Relaxed structures from a DFT study of a vacancy of Mo in free-standing monolayer MoSi2N4

They can include metastable forms and reference structures, such as a clean host or a free molecule. Learned potentials proposed many of the starting structures, and made any amorphous part.

A slab (Mo35N144Si72, charge +2), relaxed in r2SCAN+rVV10:
251
Lattice="17.3378 0 0 -8.6689 15.015 0 0 0 23" pbc="T T F"
N 15.909 0.838 8.037
N 0.002 3.356 8.024
N -5.762 13.34 8.018
N 5.796 13.349 8.045
N 8.684 13.355 8.038
Si 7.245 14.189 7.964
N 1.442 0.838 8.056
N 4.329 0.834 8.07
N 7.225 0.834 8.059
N 10.119 0.834 8.06
N 13.016 0.832 8.071
N 2.886 3.336 8.067
N 5.778 3.335 8.057
N 8.671 3.336 8.056
N 11.564 3.335 8.057
N 14.457 3.323 8.081
N -1.446 5.842 8.063
N 1.446 5.848 8.058
N 4.334 5.838 8.06
N 7.225 5.838 8.056
N 10.116 5.838 8.056
N 13.006 5.836 8.062
N -2.89 8.343 8.063
N 0.001 8.347 8.058
N 2.891 8.345 8.058
N 5.78 8.341 8.057
N 8.671 8.341 8.055
N 11.558 8.343 8.061
N -4.334 10.845 8.066
N -1.44 10.845 8.058
N 1.453 10.848 8.064
N 7.232 10.847 8.067
N 4.346 10.85 8.073
N 10.11 10.853 8.071
N -2.88 13.346 8.057
N 0.008 13.347 8.059
N 2.907 13.35 8.074
Si 5.779 1.668 8.544
Si 8.668 1.67 8.542
Si 11.554 1.675 8.545
Si -1.436 4.178 8.549
Si 1.445 4.183 8.54
Si 4.335 4.169 8.545
Si 7.224 4.169 8.541
Si 10.114 4.171 8.541
Si 13.005 4.171 8.547
Si -2.89 6.676 8.548
Si 0 6.68 8.542
Si 2.891 6.675 8.544
Si 5.78 6.667 8.543
Si 8.67 6.669 8.541
Si 11.559 6.673 8.544
Si -4.334 9.176 8.548
Si -1.444 9.178 8.545
Si 1.445 9.177 8.546
Si 4.334 9.168 8.546
Si 7.227 9.161 8.543
Si 10.115 9.174 8.545
Si -5.772 11.685 8.548
Si -2.885 11.678 8.543
Si 0.002 11.679 8.546
Si -4.325 14.176 8.539
Si -1.44 14.182 8.544
Si 1.445 14.183 8.547
Si 0.034 1.702 8.576
Si 2.889 1.672 8.557
Si 14.445 1.669 8.58
Si 2.891 11.677 8.556
Si 5.791 11.653 8.564
Si 8.673 11.667 8.575
Si -7.176 14.198 8.57
Si 4.327 14.195 8.569
N 14.507 1.595 10.304
N 2.837 1.655 10.298
N 5.77 1.665 10.283
N 8.67 1.668 10.282
N 11.571 1.666 10.283
N -0.018 1.818 10.265
N -1.446 4.185 10.295
N 1.441 4.196 10.287
N 4.33 4.159 10.284
N 7.223 4.167 10.28
N 10.116 4.166 10.281
N 13.009 4.164 10.284
N -2.894 6.675 10.288
N -0.003 6.686 10.281
N 2.889 6.672 10.284
N 5.778 6.666 10.282
N 8.669 6.67 10.28
N 11.556 6.672 10.283
N -4.341 9.178 10.286
N -1.445 9.178 10.285
N 1.445 9.177 10.286
N 4.325 9.164 10.284
N 7.22 9.17 10.28
N 10.104 9.183 10.283
N -5.782 11.681 10.295
N -2.884 11.674 10.282
N 0.002 11.678 10.285
N 2.89 11.676 10.294
N 5.775 11.687 10.299
N 8.658 11.752 10.294
N -7.096 14.13 10.258
N -4.316 14.167 10.286
N -1.439 14.18 10.283
N 1.446 14.178 10.285
N 4.366 14.162 10.301
Mo 5.785 0.001 11.526
Mo 8.67 -0.001 11.527
Mo 11.55 0.003 11.528
Mo -1.374 2.511 11.535
Mo 1.396 2.526 11.53
Mo 4.312 2.486 11.525
Mo 7.22 2.501 11.525
Mo 10.114 2.501 11.525
Mo 13.025 2.489 11.525
Mo -0.002 5.031 11.53
Mo 2.892 5.007 11.527
Mo 5.777 4.995 11.525
Mo 8.669 5 11.524
Mo 11.561 5.002 11.525
Mo 14.438 5.009 11.529
Mo -1.447 7.514 11.529
Mo 1.441 7.51 11.529
Mo 4.33 7.496 11.528
Mo 7.224 7.499 11.525
Mo 10.109 7.507 11.525
Mo 12.999 7.51 11.527
Mo -2.891 10.01 11.528
Mo -0.001 10.01 11.53
Mo 2.884 10.004 11.534
Mo 5.767 9.969 11.532
Mo 8.657 10.019 11.524
Mo 11.549 10.011 11.527
Mo -4.321 12.501 11.528
Mo -1.442 12.512 11.528
Mo 1.44 12.51 11.533
Mo 4.326 12.499 11.543
Mo -7.224 12.56 11.525
Mo -5.803 14.943 11.529
Mo 7.138 12.461 11.584
N 7.841 14.316 11.625
Mo 5.738 14.981 11.586
N 14.455 1.623 12.779
N 2.84 1.656 12.755
N 5.77 1.665 12.767
N 8.67 1.67 12.768
N 11.565 1.67 12.767
N -0.012 1.829 12.798
N -1.446 4.188 12.768
N 1.443 4.196 12.769
N 4.331 4.159 12.768
N 7.223 4.167 12.769
N 10.115 4.166 12.768
N 13.006 4.162 12.769
N -2.896 6.676 12.768
N -0.003 6.686 12.777
N 2.889 6.671 12.771
N 5.779 6.664 12.769
N 8.669 6.669 12.769
N 11.554 6.672 12.768
N -4.342 9.178 12.769
N -1.447 9.178 12.773
N 1.443 9.175 12.775
N 4.327 9.158 12.778
N 7.223 9.165 12.772
N 10.102 9.182 12.767
N 5.758 11.615 12.802
N -5.784 11.682 12.761
N -2.885 11.674 12.773
N -0.001 11.679 12.774
N 2.884 11.673 12.781
N 8.65 11.699 12.779
N -7.08 14.145 12.802
N 7.107 14.096 12.794
N -4.314 14.169 12.765
N -1.44 14.182 12.77
N 1.444 14.181 12.773
N 4.311 14.186 12.789
Si 0.014 1.699 14.504
Si 2.881 1.669 14.499
Si 5.777 1.668 14.508
Si 8.667 1.67 14.51
Si 11.558 1.672 14.512
Si 14.457 1.669 14.528
Si -1.437 4.18 14.518
Si 1.443 4.181 14.519
Si 4.333 4.168 14.508
Si 7.223 4.169 14.51
Si 10.113 4.17 14.51
Si 13.004 4.171 14.511
Si -2.892 6.677 14.51
Si -0.001 6.68 14.518
Si 2.89 6.673 14.513
Si 5.78 6.668 14.51
Si 8.669 6.669 14.51
Si 11.557 6.672 14.509
Si -4.336 9.176 14.508
Si -1.447 9.178 14.514
Si 1.442 9.175 14.518
Si 4.332 9.168 14.522
Si 7.226 9.168 14.516
Si 10.114 9.174 14.508
Si -5.773 11.684 14.512
Si -2.887 11.679 14.514
Si -0.002 11.678 14.516
Si 2.886 11.673 14.525
Si 5.777 11.664 14.547
Si 8.676 11.678 14.522
Si -7.188 14.188 14.509
Si -4.327 14.177 14.515
Si -1.442 14.183 14.511
Si 1.444 14.182 14.516
Si 4.333 14.182 14.541
Si 7.256 14.19 14.576
N 1.441 0.84 14.996
N 4.329 0.835 14.98
N 7.224 0.836 14.991
N 10.117 0.835 14.991
N 13.008 0.836 15
N 15.909 0.84 14.995
N 2.887 3.336 14.985
N 5.778 3.335 14.992
N 8.67 3.336 14.992
N 11.561 3.336 14.993
N 14.453 3.335 14.988
N 0.002 3.363 15.036
N -1.449 5.846 14.995
N 1.445 5.848 14.998
N 4.334 5.837 14.992
N 7.225 5.837 14.993
N 10.114 5.837 14.992
N 13.002 5.837 14.99
N -2.893 8.343 14.993
N -0.003 8.346 15.001
N 2.887 8.341 15
N 5.78 8.339 14.996
N 8.671 8.339 14.994
N 11.556 8.341 14.989
N -4.334 10.844 14.988
N -1.444 10.845 14.999
N 1.443 10.844 15
N 4.33 10.839 15.015
N 7.23 10.842 15.005
N 10.117 10.845 14.99
N -5.756 13.339 15.034
N -2.881 13.347 14.994
N 0.004 13.348 14.996
N 2.893 13.345 15.004
N 5.795 13.35 14.99
N 8.692 13.353 14.992

A slab (Mo35N144Si72, charge +2), relaxed in r2SCAN+rVV10:
251
Lattice="17.3378 0 0 -8.6689 15.015 0 0 0 23" pbc="T T F"
N 15.91 0.842 8.036
N 0.004 3.36 8.015
N -5.757 13.338 8.015
N 8.684 13.358 8.038
Si 7.247 14.194 7.965
N 1.445 0.835 8.054
N 4.332 0.833 8.069
N 7.225 0.834 8.061
N 10.117 0.834 8.061
N 13.014 0.836 8.075
N 2.887 3.335 8.069
N 5.779 3.336 8.058
N 8.67 3.337 8.058
N 11.562 3.337 8.057
N 14.456 3.326 8.077
N -1.444 5.843 8.065
N 4.335 5.839 8.061
N 7.225 5.84 8.058
N 10.115 5.84 8.058
N 13.006 5.838 8.062
N 1.448 5.85 8.058
N -2.888 8.343 8.064
N 0.004 8.348 8.06
N 2.894 8.348 8.061
N 5.781 8.344 8.061
N 8.671 8.344 8.057
N 11.559 8.344 8.062
N -4.331 10.843 8.065
N -1.437 10.845 8.06
N 1.456 10.851 8.068
N 4.349 10.856 8.082
N 7.232 10.852 8.075
N 10.109 10.856 8.077
N -2.879 13.344 8.058
N 0.008 13.347 8.061
N 2.907 13.353 8.081
N 5.797 13.357 8.061
Si 5.779 1.669 8.546
Si 8.666 1.671 8.545
Si 11.551 1.677 8.547
Si -1.435 4.178 8.546
Si 1.446 4.184 8.538
Si 4.335 4.17 8.546
Si 7.223 4.17 8.542
Si 10.112 4.173 8.542
Si 13.005 4.173 8.546
Si -2.889 6.676 8.549
Si 0.003 6.681 8.544
Si 2.893 6.677 8.546
Si 5.78 6.669 8.545
Si 8.67 6.671 8.543
Si 11.559 6.673 8.544
Si -4.332 9.175 8.549
Si -1.442 9.178 8.547
Si 1.448 9.178 8.549
Si 7.228 9.165 8.547
Si 10.116 9.176 8.546
Si -5.768 11.684 8.546
Si -2.882 11.677 8.544
Si 0.004 11.679 8.549
Si -4.322 14.175 8.538
Si -1.44 14.182 8.546
Si 0.038 1.706 8.566
Si 2.891 1.669 8.558
Si 14.445 1.674 8.58
Si 4.337 9.172 8.551
Si 2.893 11.68 8.563
Si 5.793 11.658 8.576
Si 8.673 11.673 8.582
Si -7.172 14.196 8.567
Si 1.442 14.185 8.55
Si 4.324 14.202 8.576
N 2.839 1.64 10.297
N 14.512 1.606 10.3
N 5.768 1.668 10.284
N 8.666 1.669 10.284
N 11.559 1.669 10.284
N 0.002 1.827 10.253
N -1.444 4.179 10.294
N 1.442 4.199 10.286
N 4.329 4.161 10.284
N 7.221 4.169 10.282
N 10.114 4.17 10.282
N 13.006 4.162 10.283
N -2.893 6.672 10.288
N -0.001 6.685 10.282
N 2.89 6.676 10.285
N 5.778 6.67 10.284
N 8.668 6.673 10.282
N 11.556 6.672 10.284
N -4.337 9.174 10.287
N -1.443 9.177 10.286
N 1.446 9.179 10.288
N 4.328 9.169 10.288
N 7.225 9.176 10.284
N 10.107 9.182 10.283
N -5.773 11.675 10.294
N -2.88 11.672 10.282
N 0.003 11.678 10.288
N 2.891 11.679 10.301
N 5.779 11.698 10.311
N 8.648 11.765 10.301
N -7.085 14.108 10.254
N -4.311 14.164 10.286
N -1.442 14.18 10.285
N 1.437 14.178 10.288
N 4.352 14.17 10.31
Mo 5.783 0.001 11.527
Mo 8.662 0 11.53
Mo 11.529 0.008 11.536
Mo -1.38 2.5 11.525
Mo 1.386 2.529 11.527
Mo 4.309 2.487 11.525
Mo 7.217 2.503 11.527
Mo 10.108 2.505 11.527
Mo 13.014 2.493 11.525
Mo -0.002 5.029 11.529
Mo 2.893 5.008 11.527
Mo 5.776 4.998 11.527
Mo 8.667 5.003 11.526
Mo 11.558 5.003 11.527
Mo 14.441 5.002 11.528
Mo -1.446 7.511 11.53
Mo 1.444 7.51 11.531
Mo 4.331 7.501 11.53
Mo 7.223 7.501 11.528
Mo 10.111 7.508 11.527
Mo 13.001 7.506 11.528
Mo -2.888 10.007 11.53
Mo 0 10.01 11.533
Mo 2.885 10.004 11.538
Mo 5.772 9.978 11.536
Mo 8.665 10.023 11.525
Mo 11.552 10.005 11.528
Mo -4.315 12.499 11.529
Mo -1.443 12.51 11.531
Mo 1.438 12.511 11.538
Mo -7.195 12.569 11.527
N 7.654 14.421 11.518
Mo -5.787 14.949 11.526
Mo 4.323 12.506 11.553
Mo 7.157 12.453 11.603
Mo 5.696 14.987 11.603
N 2.84 1.64 12.752
N 14.449 1.626 12.783
N 5.767 1.668 12.768
N 8.664 1.671 12.771
N 11.554 1.675 12.773
N 0.01 1.821 12.794
N -1.445 4.176 12.763
N 1.443 4.197 12.768
N 4.329 4.16 12.768
N 7.221 4.169 12.771
N 10.112 4.17 12.77
N 13.004 4.16 12.77
N -2.894 6.671 12.77
N -0.002 6.684 12.777
N 2.89 6.672 12.773
N 5.779 6.667 12.771
N 8.668 6.672 12.77
N 11.555 6.671 12.769
N -4.339 9.173 12.77
N -1.446 9.175 12.775
N 1.443 9.175 12.779
N 4.329 9.163 12.781
N 7.227 9.168 12.774
N 10.105 9.181 12.77
N 5.758 11.621 12.806
N -5.775 11.676 12.763
N -2.882 11.672 12.777
N -0.001 11.677 12.779
N 2.881 11.673 12.787
N 8.633 11.7 12.784
N -7.087 14.111 12.796
N 7.064 14.088 12.782
N -4.313 14.166 12.768
N -1.445 14.182 12.773
N 1.432 14.182 12.781
N 4.276 14.19 12.805
Si 0.017 1.697 14.5
Si 2.881 1.663 14.496
Si 5.774 1.668 14.509
Si 8.664 1.67 14.512
Si 11.553 1.674 14.517
Si 14.451 1.67 14.531
Si -1.438 4.175 14.515
Si 1.442 4.178 14.518
Si 4.332 4.166 14.508
Si 7.221 4.169 14.512
Si 10.111 4.171 14.512
Si 13.002 4.171 14.512
Si -2.892 6.674 14.51
Si -0.001 6.677 14.517
Si 2.89 6.672 14.514
Si 5.778 6.667 14.512
Si 8.668 6.67 14.512
Si 11.556 6.672 14.51
Si -4.335 9.173 14.51
Si -1.447 9.174 14.516
Si 1.441 9.173 14.521
Si 4.331 9.169 14.524
Si 7.226 9.167 14.518
Si 10.113 9.174 14.512
Si -5.772 11.682 14.515
Si -2.887 11.676 14.517
Si -0.004 11.677 14.521
Si 2.882 11.674 14.532
Si 8.672 11.68 14.532
Si -7.19 14.18 14.501
Si -4.329 14.175 14.518
Si -1.445 14.182 14.514
Si 1.438 14.181 14.524
Si 5.774 11.666 14.554
Si 4.322 14.182 14.553
Si 7.251 14.196 14.559
N 1.441 0.832 14.989
N 4.328 0.833 14.981
N 7.221 0.835 14.993
N 10.112 0.836 14.997
N 13.003 0.838 15.008
N 15.908 0.842 14.987
N 2.886 3.331 14.981
N 5.777 3.335 14.993
N 8.668 3.337 14.995
N 11.558 3.338 14.997
N 14.451 3.336 14.99
N 0.002 3.36 15.035
N -1.448 5.841 14.991
N 1.445 5.845 14.997
N 4.333 5.835 14.993
N 7.224 5.838 14.995
N 10.113 5.838 14.994
N 13.002 5.837 14.991
N -2.893 8.34 14.994
N -0.003 8.342 15.002
N 2.888 8.34 15.002
N 5.78 8.339 14.998
N 8.67 8.34 14.997
N 11.556 8.341 14.991
N -4.334 10.84 14.991
N -1.445 10.841 15.002
N 1.44 10.841 15.005
N 4.329 10.84 15.019
N 7.227 10.842 15.009
N 10.115 10.847 14.99
N -5.758 13.336 15.035
N -2.884 13.344 14.997
N -0.002 13.346 15.002
N 2.884 13.343 15.019
N 5.791 13.353 14.989
N 8.683 13.355 14.987

A slab (Mo35N144Si72, charge +2, net moment 2 μB), relaxed in r2SCAN+rVV10:
251
Lattice="17.3378 0 0 -8.6689 15.015 0 0 0 23" pbc="T T F"
N 15.909 0.841 8.037
N 0.003 3.355 8.015
N -5.762 13.341 8.014
N 5.792 13.353 8.03
N 8.683 13.357 8.036
Si 7.244 14.192 7.971
N 1.443 0.834 8.055
N 4.331 0.834 8.064
N 7.224 0.835 8.055
N 10.117 0.834 8.053
N 13.014 0.835 8.062
N 2.887 3.334 8.064
N 5.778 3.336 8.054
N 8.67 3.337 8.052
N 11.562 3.337 8.051
N 14.455 3.326 8.07
N -1.445 5.842 8.057
N 1.447 5.848 8.052
N 4.334 5.838 8.055
N 7.225 5.839 8.052
N 10.115 5.839 8.052
N 13.005 5.837 8.056
N -2.889 8.343 8.057
N 0.002 8.346 8.052
N 2.892 8.346 8.053
N 5.78 8.343 8.053
N 8.671 8.343 8.051
N 11.557 8.344 8.056
N -4.333 10.843 8.058
N -1.44 10.844 8.052
N 1.452 10.848 8.057
N 4.344 10.852 8.064
N 7.23 10.851 8.062
N 10.109 10.855 8.068
N -2.881 13.345 8.052
N 0.006 13.347 8.053
N 2.902 13.35 8.064
Si 5.777 1.668 8.539
Si 8.667 1.67 8.536
Si 11.554 1.674 8.537
Si -1.435 4.176 8.541
Si 1.443 4.18 8.534
Si 4.333 4.169 8.539
Si 7.223 4.17 8.535
Si 10.113 4.172 8.534
Si 13.006 4.171 8.54
Si -2.889 6.675 8.54
Si 0.001 6.679 8.536
Si 2.891 6.675 8.538
Si 5.779 6.67 8.537
Si 8.67 6.672 8.534
Si 11.559 6.674 8.537
Si -4.333 9.176 8.541
Si -1.444 9.177 8.538
Si 1.445 9.177 8.538
Si 4.335 9.172 8.539
Si 7.227 9.167 8.537
Si 10.115 9.178 8.54
Si -5.771 11.686 8.541
Si -2.885 11.677 8.536
Si 0.002 11.679 8.538
Si 2.89 11.678 8.547
Si -4.327 14.176 8.533
Si -1.442 14.181 8.538
Si 1.443 14.183 8.539
Si 0.037 1.702 8.58
Si 2.888 1.668 8.556
Si 14.444 1.672 8.574
Si 5.789 11.659 8.558
Si 8.671 11.673 8.574
Si -7.177 14.197 8.577
Si 4.325 14.197 8.558
N 2.839 1.641 10.295
N 14.512 1.612 10.293
N 5.768 1.668 10.279
N 8.668 1.668 10.277
N 11.564 1.665 10.276
N 0.002 1.806 10.265
N -1.446 4.18 10.286
N 1.441 4.195 10.28
N 4.329 4.161 10.279
N 7.222 4.169 10.276
N 10.115 4.169 10.276
N 13.008 4.161 10.279
N -2.892 6.673 10.28
N -0.001 6.684 10.276
N 2.89 6.675 10.278
N 5.778 6.671 10.277
N 8.668 6.674 10.276
N 11.556 6.672 10.278
N -4.337 9.176 10.28
N -1.444 9.177 10.279
N 1.445 9.178 10.279
N 4.327 9.17 10.278
N 7.223 9.179 10.276
N 10.105 9.185 10.279
N -5.775 11.676 10.286
N -2.882 11.673 10.276
N 0.002 11.678 10.279
N 2.888 11.677 10.286
N 5.772 11.697 10.289
N 8.655 11.761 10.291
N -7.101 14.119 10.262
N -4.316 14.167 10.28
N -1.442 14.18 10.278
N 1.44 14.178 10.279
N 4.353 14.163 10.287
Mo 5.782 0 11.519
Mo 8.666 0.001 11.519
Mo 11.541 0.001 11.521
Mo -1.4 2.5 11.526
Mo 1.381 2.522 11.523
Mo 4.309 2.489 11.518
Mo 7.217 2.501 11.517
Mo 10.115 2.501 11.517
Mo 13.017 2.489 11.517
Mo -0.001 5.027 11.521
Mo 2.89 5.007 11.519
Mo 5.776 4.998 11.518
Mo 8.667 5.004 11.517
Mo 11.558 5.001 11.517
Mo 14.445 5.003 11.52
Mo -1.447 7.511 11.521
Mo 1.444 7.51 11.521
Mo 4.332 7.502 11.52
Mo 7.223 7.506 11.517
Mo 10.11 7.51 11.517
Mo 13.001 7.507 11.519
Mo -2.889 10.008 11.52
Mo 0 10.011 11.522
Mo 2.885 10.006 11.525
Mo 5.769 9.986 11.523
Mo 8.66 10.027 11.516
Mo 11.553 10.011 11.52
Mo -4.319 12.502 11.521
Mo -1.443 12.511 11.521
Mo 1.44 12.511 11.525
Mo 4.321 12.504 11.535
Mo -7.21 12.556 11.524
Mo -5.797 14.949 11.523
Mo 7.145 12.487 11.572
N 7.765 14.433 11.643
Mo 5.73 14.964 11.57
N 2.841 1.642 12.745
N 14.47 1.64 12.766
N 5.769 1.669 12.757
N 8.668 1.67 12.758
N 11.561 1.669 12.759
N 0.01 1.82 12.785
N -1.446 4.183 12.759
N 1.443 4.196 12.76
N 4.33 4.161 12.757
N 7.222 4.169 12.758
N 10.114 4.169 12.757
N 13.005 4.159 12.757
N -2.894 6.673 12.759
N -0.001 6.684 12.765
N 2.89 6.674 12.76
N 5.779 6.67 12.758
N 8.668 6.673 12.758
N 11.555 6.672 12.757
N -4.338 9.175 12.758
N -1.445 9.177 12.763
N 1.443 9.176 12.765
N 4.329 9.166 12.766
N 7.225 9.174 12.76
N 10.103 9.183 12.756
N 5.762 11.631 12.791
N -5.773 11.674 12.757
N -2.882 11.673 12.764
N 0 11.678 12.765
N 2.882 11.674 12.772
N 8.653 11.71 12.766
N -7.085 14.12 12.787
N 7.088 14.098 12.804
N -4.313 14.167 12.759
N -1.442 14.182 12.76
N 1.438 14.181 12.764
N 4.296 14.188 12.788
Si 0.018 1.699 14.487
Si 2.881 1.664 14.488
Si 5.775 1.668 14.499
Si 8.667 1.67 14.501
Si 11.559 1.672 14.504
Si 14.458 1.671 14.51
Si -1.436 4.177 14.508
Si 1.442 4.179 14.51
Si 4.332 4.168 14.499
Si 7.223 4.17 14.501
Si 10.113 4.171 14.501
Si 13.005 4.171 14.499
Si -2.891 6.675 14.501
Si 0 6.678 14.508
Si 2.89 6.674 14.503
Si 5.779 6.67 14.501
Si 8.669 6.672 14.501
Si 11.557 6.673 14.499
Si -4.335 9.175 14.5
Si -1.446 9.176 14.506
Si 1.443 9.175 14.509
Si 4.333 9.172 14.51
Si 7.227 9.173 14.504
Si 10.114 9.177 14.499
Si -5.77 11.684 14.506
Si -2.886 11.677 14.507
Si -0.001 11.678 14.508
Si 2.886 11.676 14.517
Si 5.778 11.671 14.536
Si 8.676 11.684 14.51
Si -7.189 14.183 14.489
Si -4.329 14.175 14.509
Si -1.443 14.182 14.502
Si 1.443 14.182 14.508
Si 4.33 14.184 14.534
Si 7.25 14.194 14.578
N 1.443 0.835 14.983
N 4.331 0.834 14.972
N 7.223 0.836 14.98
N 10.115 0.836 14.983
N 13.009 0.839 14.992
N 15.91 0.846 14.986
N 2.887 3.334 14.973
N 5.778 3.336 14.981
N 8.669 3.337 14.982
N 11.56 3.338 14.982
N 14.452 3.338 14.979
N 0.003 3.363 15.029
N -1.447 5.846 14.984
N 1.447 5.848 14.987
N 4.335 5.838 14.98
N 7.225 5.839 14.981
N 10.113 5.839 14.981
N 13.002 5.838 14.979
N -2.891 8.342 14.983
N -0.001 8.345 14.99
N 2.889 8.342 14.988
N 5.781 8.341 14.984
N 8.67 8.342 14.982
N 11.557 8.342 14.978
N -4.331 10.841 14.982
N -1.443 10.843 14.989
N 1.443 10.843 14.992
N 4.331 10.842 15.002
N 7.231 10.845 14.993
N 10.116 10.847 14.978
N -5.755 13.337 15.029
N -2.881 13.345 14.986
N 0.001 13.347 14.987
N 2.888 13.345 14.999
N 5.79 13.352 14.994
N 8.689 13.355 14.987
